Relaxed point defects in WCu2S4 (I-42m)

Each is one defect in a periodic cell, named by the atoms that it adds and removes. Nearby atoms may have rearranged, and its site needn't be the most stable one. Unless it was free, the lattice is the bulk crystal's, which may come from another functional.

One interstitial H atom (Cu16HS32W8, charge +1), loosely relaxed in r2SCAN+rVV10:
57
Lattice="-10.7851 0 0 0 -10.7851 0 -5.3925 -5.3925 10.118" pbc="T T T"
Cu -2.667 -10.765 0.014
Cu -5.394 -8.102 0.003
Cu -0.087 -8.064 0.013
Cu -8.102 -5.395 0.004
Cu -2.709 -5.381 0.001
W -0.015 -5.368 0.021
Cu -10.763 -2.674 0.009
Cu -5.385 -2.71 0.004
Cu -8.058 -0.082 0.005
W -5.362 -0.016 0.02
S -9.34 -9.35 1.208
S -4.087 -9.49 1.3
S -6.694 -6.696 1.286
S -1.318 -6.661 1.307
S -9.492 -4.092 1.302
S -4.12 -4.12 1.303
S -6.659 -1.313 1.308
S -1.215 -1.22 1.296
H -9.73 -9.786 2.43
S -9.384 -12.181 3.772
S -3.982 -12.188 3.768
S -12.188 -9.381 3.774
S -6.802 -9.375 3.781
S -9.378 -6.799 3.777
S -3.98 -6.797 3.768
S -12.19 -3.979 3.771
S -6.801 -3.976 3.77
W -13.48 -13.477 5.062
Cu -10.785 -13.476 5.064
W -8.086 -13.474 5.061
Cu -5.392 -13.476 5.06
Cu -13.483 -10.784 5.065
Cu -8.094 -10.778 5.072
W -13.479 -8.084 5.062
Cu -10.782 -8.089 5.07
W -8.084 -8.08 5.077
Cu -5.388 -8.078 5.059
Cu -8.086 -5.385 5.058
Cu -2.697 -5.39 5.06
S -6.786 -6.78 6.349
S -9.375 -3.98 6.35
S -3.987 -3.984 6.349
S -12.194 -12.19 6.357
S -6.798 -12.188 6.353
S -9.373 -9.368 6.369
S -3.986 -9.372 6.351
S -12.192 -6.795 6.353
S -12.059 -14.928 8.838
S -6.668 -14.891 8.811
S -14.926 -12.068 8.846
S -9.499 -12.078 8.83
S -12.079 -9.5 8.827
S -14.884 -6.673 8.813
S -6.69 -9.464 8.851
S -9.456 -6.696 8.859
W -10.796 -10.795 10.117
W -5.371 -5.377 10.072

One interstitial H atom (Cu16HS32W8, charge -1), loosely relaxed in r2SCAN+rVV10:
57
Lattice="-10.7851 0 0 0 -10.7851 0 -5.3925 -5.3925 10.118" pbc="T T T"
W -10.875 -5.307 0.228
S -9.469 -9.446 1.244
S -6.739 -6.704 1.243
S -4.111 -9.485 1.273
S -1.375 -6.809 1.334
H -1.103 -4.294 1.253
S -4.168 -4.126 1.301
S -9.374 -4.02 1.332
S -6.692 -1.274 1.274
S -1.268 -1.227 1.291
S -9.38 -12.183 3.773
S -3.996 -12.186 3.771
S -12.202 -9.378 3.78
S -6.804 -9.382 3.78
S -9.373 -6.804 3.766
S -3.998 -6.802 3.777
S -12.207 -3.968 3.77
S -6.803 -3.979 3.776
Cu -10.791 -13.473 5.06
W -8.095 -13.477 5.062
Cu -5.401 -13.475 5.064
W -2.703 -13.476 5.07
Cu -8.099 -10.785 5.071
Cu -2.71 -10.782 5.067
Cu -10.787 -8.085 5.057
W -8.092 -8.089 5.066
Cu -5.398 -8.093 5.069
W -2.703 -8.085 5.065
Cu -8.091 -5.392 5.058
Cu -2.702 -5.387 5.058
S -12.191 -6.791 6.344
S -9.388 -3.988 6.344
S -12.199 -12.19 6.358
S -6.811 -12.195 6.361
S -9.385 -9.373 6.356
S -3.985 -9.37 6.365
S -6.804 -6.798 6.354
S -3.989 -3.982 6.356
S -12.055 -14.9 8.788
S -6.678 -14.855 8.807
S -9.525 -12.064 8.813
S -14.971 -11.993 8.78
S -12.104 -9.49 8.811
S -6.674 -9.508 8.817
S -14.892 -6.654 8.809
S -9.484 -6.695 8.836
Cu -13.472 -16.155 10.087
Cu -8.08 -16.153 10.103
W -5.382 -16.131 10.099
Cu -10.804 -13.484 10.096
Cu -5.405 -13.398 10.093
Cu -13.567 -10.767 10.086
W -10.835 -10.792 10.103
Cu -8.139 -10.795 10.115
Cu -10.805 -8.092 10.116
Cu -16.164 -8.042 10.105
W -10.78 -5.394 10.101

One interstitial H atom (Cu16HS32W8, atomic moments summing to 0.8 μB), loosely relaxed in r2SCAN+rVV10:
57
Lattice="-10.7851 0 0 0 -10.7851 0 -5.3925 -5.3925 10.118" pbc="T T T"
W -5.359 -10.799 0.029
Cu -5.395 -8.102 0.007
W -10.794 -5.36 0.027
Cu -8.098 -5.394 0.005
W -5.4 -5.403 0.007
Cu -2.705 -5.382 0.007
Cu -5.386 -2.709 0.009
Cu -2.659 -10.783 0.06
Cu -10.775 -2.662 0.054
S -9.435 -9.433 1.206
S -4.089 -9.488 1.313
S -6.694 -6.695 1.29
S -1.307 -6.649 1.318
S -9.483 -4.09 1.311
S -4.117 -4.118 1.306
S -6.649 -1.31 1.321
S -1.142 -1.151 1.347
H -9.796 -9.786 2.468
S -9.367 -12.199 3.766
S -3.977 -12.191 3.763
S -12.201 -9.368 3.769
S -6.803 -9.374 3.77
S -9.378 -6.799 3.768
S -3.986 -6.793 3.773
S -12.189 -3.981 3.768
S -6.793 -3.984 3.779
W -13.474 -13.475 5.057
Cu -10.779 -13.478 5.059
W -8.08 -13.48 5.068
Cu -5.385 -13.474 5.061
Cu -8.09 -10.783 5.064
Cu -2.697 -10.781 5.06
W -13.484 -8.081 5.066
Cu -10.785 -8.087 5.064
W -8.089 -8.085 5.064
Cu -5.393 -8.085 5.059
Cu -13.478 -5.386 5.062
Cu -8.09 -5.391 5.061
S -12.185 -12.185 6.349
S -3.987 -9.378 6.348
S -6.799 -6.796 6.349
S -6.793 -12.184 6.351
S -9.376 -9.375 6.356
S -12.188 -6.795 6.353
S -9.377 -3.982 6.352
S -3.975 -3.975 6.353
S -12.055 -14.928 8.841
S -6.763 -14.826 8.784
S -14.925 -12.057 8.84
S -9.497 -12.079 8.837
S -12.074 -9.502 8.832
S -14.821 -6.758 8.785
S -6.689 -9.45 8.872
S -9.448 -6.697 8.879
W -5.357 -5.358 9.919
Cu -5.488 -13.439 10.104
Cu -13.437 -5.487 10.11
